Relaxed crystal structures

UO2Br2 (Pnma), relaxed in r2SCAN+rVV10:
{"group": "Pnma", "cell": {"a": 5.825, "b": 8.891, "c": 8.761}, "sites": [["U", "4c", 0.0736, 0.25, 0.071], ["O", "4c", 0.283, 0.25, 0.9289], ["O", "4c", 0.3619, 0.25, 0.2748], ["Br", "8d", 0.2198, 0.5578, 0.115]]}

TlNO3 (Pnma), relaxed in r2SCAN+rVV10:
{"group": "Pnma", "cell": {"a": 6.024, "b": 5.543, "c": 9.464}, "sites": [["Tl", "4c", 0.8022, 0.25, 0.4382], ["N", "4c", 0.8833, 0.25, 0.7989], ["O", "4c", 0.8696, 0.25, 0.9318], ["O", "8d", 0.8886, 0.4461, 0.7329]]}

TlNO3 (Pnma), relaxed in r2SCAN+rVV10:
{"group": "Pnma", "cell": {"a": 8.666, "b": 5.8, "c": 6.085}, "sites": [["Tl", "4c", 0.5285, 0.25, 0.2211], ["N", "4c", 0.8006, 0.25, 0.8538], ["O", "4c", 0.9227, 0.25, 0.7434], ["O", "8d", 0.7411, 0.0627, 0.9135]]}

TlNO3 (Pnma), relaxed in r2SCAN+rVV10:
{"group": "Pnma", "cell": {"a": 7.329, "b": 5.737, "c": 7.085}, "sites": [["Tl", "4c", 0.4948, 0.25, 0.186], ["N", "4c", 0.8476, 0.25, 0.8772], ["O", "4c", 0.9415, 0.25, 0.7303], ["O", "8d", 0.8014, 0.0607, 0.9534]]}

TlIO3 (Pnma), relaxed in r2SCAN+rVV10:
{"group": "Pnma", "cell": {"a": 9.017, "b": 6.31, "c": 6.273}, "sites": [["Tl", "4c", 0.504, 0.25, 0.2248], ["I", "4c", 0.7468, 0.25, 0.7512], ["O", "4c", 0.9476, 0.25, 0.7294], ["O", "8d", 0.724, 0.0311, 0.9372]]}

Tl2PbO2 (Pnma), relaxed in r2SCAN+rVV10:
{"group": "Pnma", "cell": {"a": 7.43, "b": 5.825, "c": 10.559}, "sites": [["Pb", "4c", 0.096, 0.25, 0.9142], ["Tl", "4c", 0.1719, 0.25, 0.2489], ["Tl", "4c", 0.6059, 0.25, 0.9294], ["O", "8d", 0.1473, 0.0033, 0.081]]}

Tl2PbO2 (Cmcm), relaxed in r2SCAN+rVV10:
{"group": "Cmcm", "cell": {"a": 15.184, "b": 5.067, "c": 5.797}, "sites": [["Tl", "8g", 0.1749, 0.244, 0.25], ["Pb", "4c", 0, 0.7276, 0.25], ["O", "8e", 0.4092, 0, 0]]}

Tl2PbO2 (Pnma), relaxed in r2SCAN+rVV10:
{"group": "Pnma", "cell": {"a": 4.994, "b": 5.925, "c": 14.951}, "sites": [["Tl", "4c", 0.2629, 0.25, 0.0051], ["Pb", "4c", 0.7071, 0.25, 0.1578], ["Tl", "4c", 0.7699, 0.25, 0.8292], ["O", "8d", -0.0415, 0.0013, 0.0962]]}

TlNO3 (Pnma), relaxed in PBEsol:
{"group": "Pnma", "cell": {"a": 7.56, "b": 5.783, "c": 7.166}, "sites": [["Tl", "4c", 0.5166, 0.25, 0.1887], ["N", "4c", 0.8401, 0.25, 0.8705], ["O", "4c", 0.933, 0.25, 0.7262], ["O", "8d", 0.7941, 0.0617, 0.9452]]}
